Relaxed structures: Pa-3 RuSe2(100) on F-43m CdS(100)

1 cell of RuSe2(100) on 2 of CdS(100), with [001] along [001]; the film is strained by −1.6% and −1.6% in the plane and +0.7% along its normal. The learned potential PET-MAD placed the film on the substrate, for up to three pairs of terminations. DFT then relaxed up to 6 Å on each side of the interface, with the rest of the substrate held and the rest of the film rigid, and the same atoms of each slab alone.

The interface (16 Cd, 16 Ru, 16 S and 32 Se atoms), relaxed in r2SCAN+rVV10:
80
Lattice="4.1451 4.1451 0 -4.1451 4.1451 0 0 0 60.48" pbc="T T F"
Cd 0.002 8.282 7.679
S -1.817 4.143 7.88
S 1.823 4.144 7.883
Cd -2.072 2.071 9.373
Cd -2.072 6.214 9.37
S 0.001 2.061 10.855
S 0 6.23 10.855
Cd 0 0 12.305
Cd 0 4.145 12.305
S -2.072 4.145 13.771
S 2.072 4.145 13.771
Cd -2.072 2.072 15.236
Cd 2.073 2.073 15.236
S 0 2.072 16.702
S 0 6.218 16.702
Cd 0 0 18.167
Cd 0 4.145 18.167
S -2.072 4.145 19.633
S 2.072 4.145 19.633
Cd -2.072 2.072 21.098
Cd 2.072 2.072 21.098
S 0 2.072 22.564
S 0 6.218 22.564
Cd 0 0 24.029
Cd 0 4.145 24.029
S 2.063 4.055 25.516
S -2.065 4.197 25.462
Cd -2.029 2.087 26.81
Cd -2.045 6.113 27.116
S 0.128 6.549 28.371
S -0.119 1.97 28.452
Cd 0.478 4.235 28.864
Se 2.768 3.827 30.42
Se -2.284 4.754 30.351
Ru -0.228 1.66 31.077
Ru -0.299 5.894 31.098
Se -2.3 2.8 31.747
Se 0.822 3.798 31.835
Se -0.209 0.75 33.317
Se -1.203 5.869 33.325
Ru -2.276 3.802 34.052
Ru 1.862 3.81 34.072
Se -0.207 2.721 34.792
Se 0.786 5.883 34.788
Se 2.858 3.805 36.32
Se -2.271 4.793 36.324
Ru -0.202 1.728 37.05
Ru -0.201 5.877 37.052
Se -2.273 2.814 37.782
Se 0.883 3.798 37.78
Se -0.201 0.739 39.322
Se -1.185 5.872 39.324
Ru 1.873 3.802 40.049
Ru -2.271 3.805 40.051
Se -0.199 2.719 40.779
Se 0.792 5.88 40.781
Se 2.858 3.805 42.32
Se -2.271 4.793 42.324
Ru -0.202 1.728 43.051
Ru -0.201 5.877 43.052
Se -2.273 2.814 43.782
Se 0.883 3.798 43.781
Se -0.201 0.739 45.322
Se -1.185 5.872 45.324
Ru 1.873 3.802 46.049
Ru -2.271 3.805 46.051
Se -0.199 2.719 46.779
Se 0.792 5.88 46.781
Se 2.876 3.808 48.323
Se -2.267 4.809 48.324
Ru -0.196 1.734 49.059
Ru -0.193 5.878 49.059
Se -2.277 2.801 49.771
Se 0.872 3.798 49.771
Se -0.237 0.701 51.382
Se -1.228 5.838 51.381
Ru -2.292 3.694 51.916
Ru 1.765 3.783 51.915
Se -0.218 2.695 52.782
Se 0.763 5.86 52.781

The strained slab of Pa-3 RuSe2(100) alone (16 Ru and 32 Se atoms), relaxed in r2SCAN+rVV10:
48
Lattice="4.1451 4.1451 0 -4.1451 4.1451 0 0 0 35.84" pbc="T T F"
Se 2.841 3.79 6.713
Se -2.291 4.777 6.713
Ru -0.242 1.639 7.544
Ru -0.297 5.839 7.545
Se -2.322 2.771 8.136
Se 0.834 3.759 8.135
Se -0.217 0.722 9.696
Se -1.214 5.864 9.697
Ru -2.282 3.796 10.42
Ru 1.859 3.799 10.418
Se -0.212 2.715 11.16
Se 0.78 5.87 11.161
Se 2.85 3.8 12.689
Se -2.279 4.788 12.693
Ru -0.21 1.723 13.419
Ru -0.209 5.872 13.421
Se 0.875 3.793 14.149
Se -2.281 2.809 14.15
Se -0.209 0.734 15.691
Se -1.193 5.867 15.693
Ru -2.279 3.8 16.42
Ru 1.865 3.797 16.418
Se -0.207 2.714 17.148
Se 0.784 5.874 17.15
Se 2.85 3.8 18.689
Se -2.279 4.788 18.693
Ru -0.21 1.723 19.42
Ru -0.209 5.872 19.421
Se 0.875 3.793 20.15
Se -2.281 2.809 20.151
Se -0.209 0.734 21.691
Se -1.193 5.867 21.693
Ru -2.279 3.8 22.42
Ru 1.865 3.797 22.418
Se -0.207 2.714 23.149
Se 0.784 5.874 23.15
Se 2.868 3.803 24.692
Se -2.276 4.804 24.693
Ru -0.204 1.729 25.428
Ru -0.201 5.873 25.428
Se -2.285 2.796 26.14
Se 0.864 3.793 26.14
Se -0.245 0.696 27.751
Se -1.236 5.833 27.75
Ru -2.3 3.688 28.285
Ru 1.757 3.778 28.284
Se 0.755 5.855 29.15
Se -0.226 2.689 29.151

The interface (16 Cd, 16 Ru, 16 S and 32 Se atoms), relaxed in r2SCAN+rVV10:
80
Lattice="4.1451 4.1451 0 -4.1451 4.1451 0 0 0 60.48" pbc="T T F"
S 1.972 4.136 6.641
Cd 2.097 2.537 8.4
Cd 2.101 5.748 8.388
S 0.008 2.068 9.803
S 0.016 6.221 9.799
Cd -4.126 4.144 11.276
Cd -0.021 4.146 11.271
S -2.072 4.145 12.729
S 2.072 4.145 12.729
Cd -2.072 2.072 14.195
Cd 2.073 2.073 14.195
S 0 2.072 15.66
S 0 6.218 15.66
Cd 0 0 17.126
Cd 0 4.145 17.126
S -2.072 4.145 18.591
S 2.072 4.145 18.591
Cd -2.072 2.072 20.057
Cd 2.072 2.072 20.057
S 0 2.072 21.522
S 0 6.218 21.522
Cd 0 0 22.988
Cd 0 4.145 22.988
S -2.072 4.145 24.453
S 2.072 4.145 24.453
Cd -2.061 6.21 25.847
Cd 2.051 6.208 25.972
S 0.074 2.199 27.339
S -0.09 6.31 27.396
Cd -3.89 4.364 28.827
Cd -0.131 4.314 28.915
S -2.064 3.061 29.874
Se 0.069 1.336 31.444
Se 1.117 4.457 31.398
Ru -1.997 2.378 32.164
Ru 2.115 2.363 32.228
Se -0.92 4.437 32.838
Se 0.072 7.602 32.821
Se 1.179 2.372 34.396
Se 2.18 5.538 34.385
Ru 0.109 0.302 35.114
Ru 0.116 4.448 35.101
Se -1.962 3.361 35.841
Se -0.964 6.521 35.848
Se 0.118 1.295 37.38
Se 1.102 4.452 37.376
Ru -1.958 2.376 38.107
Ru 2.188 2.379 38.108
Se -0.873 4.445 38.837
Se 0.116 7.606 38.838
Se 1.204 2.374 40.38
Se 2.188 5.531 40.378
Ru 0.118 0.307 41.107
Ru 0.117 4.449 41.105
Se -1.955 3.366 41.836
Se -0.965 6.527 41.837
Se 0.118 1.295 43.38
Se 1.102 4.452 43.376
Ru -1.958 2.376 44.107
Ru 2.188 2.379 44.108
Se -0.873 4.445 44.837
Se 0.116 7.606 44.838
Se 1.204 2.374 46.38
Se 2.188 5.531 46.378
Ru 0.118 0.307 47.107
Ru 0.117 4.449 47.106
Se -1.955 3.366 47.836
Se -0.965 6.527 47.837
Se 0.121 1.311 49.38
Se 1.12 4.455 49.379
Ru -1.952 2.381 50.115
Ru 2.196 2.38 50.115
Se -0.884 4.445 50.827
Se 0.112 7.593 50.827
Se 1.161 2.34 52.437
Se 2.152 5.493 52.438
Ru 0.097 0.196 52.972
Ru 0.009 4.43 52.971
Se -1.974 3.342 53.838
Se -0.993 6.507 53.837
